Relaxed point defects in Ni6GeP2 (P-62c)

Each is one defect in a periodic cell, named by the atoms that it adds and removes. Nearby atoms may have rearranged, and its site needn't be the most stable one. Unless it was free, the lattice is the bulk crystal's, which may come from another functional.

One interstitial H atom (Ge6HNi36P12), relaxed in LDA with the lattice free:
55
Lattice="2.9595 -5.0852 13.0724 -2.9491 -5.0789 -13.0723 -0.0348 0.0002 -19.6008" pbc="T T T"
Ni -1.807 -7.092 -26.164
P -2.959 -5.056 -26.16
Ni -1.815 -3.086 -26.161
Ni -1.465 -4.997 -24.521
Ni -1.79 -7.087 -22.888
P -2.952 -5.099 -22.885
Ni -1.804 -3.078 -22.894
Ni -1.457 -5.176 -21.251
Ni -0.688 -8.824 -21.23
P -2.939 -5.074 -19.618
Ni -1.781 -3.093 -19.623
Ge 0.006 -6.732 -18.049
Ni -1.462 -4.992 -17.968
P -0.013 -3.402 -17.974
Ni -0.698 -1.358 -18.005
H -0.59 -8.1 -16.402
Ni 0.605 -5.139 -16.332
P -0.003 -0.114 -16.344
Ni -0.66 -8.787 -14.792
Ni -1.469 -5.173 -14.731
Ge -0.018 -3.406 -14.727
P 0.012 -6.722 -14.607
Ni 0.606 -5.061 -13.071
Ni -1.775 -3.103 -13.067
Ni -1.459 -5.02 -11.458
P -0.011 -3.396 -11.463
Ni -0.669 -1.337 -11.468
Ge -0.013 -6.785 -11.449
Ni -1.671 -3.105 -9.853
Ni 0.606 -5.069 -9.825
Ni -0.665 -8.837 -8.186
P -0.004 -6.786 -8.179
Ni 2.093 -6.33 -8.18
Ni -1.438 -5.175 -8.192
Ge 0.008 -3.394 -8.173
Ni 0.633 -5.053 -6.53
Ni 1.145 -2.018 -6.528
Ge 0.001 -6.781 -4.946
P -0.017 -3.381 -4.929
Ni -0.692 -1.323 -4.93
Ni 2.11 -3.821 -4.845
Ni 1.147 -8.142 -3.276
Ni 0.628 -5.192 -3.254
Ni 1.086 -1.992 -3.313
Ge 0 -3.387 -1.681
P 0.011 -6.782 -1.63
Ni 2.124 -6.352 -1.595
Ni 0.649 -5.001 -0.032
Ni 1.153 -2.032 -0.027
P 0.002 -0.005 -0.01
Ni 2.131 -3.845 1.643
Ni 1.176 -2.045 3.254
Ni 2.151 -6.341 4.908
Ni 2.134 -3.829 8.143
P 2.931 -5.058 9.789
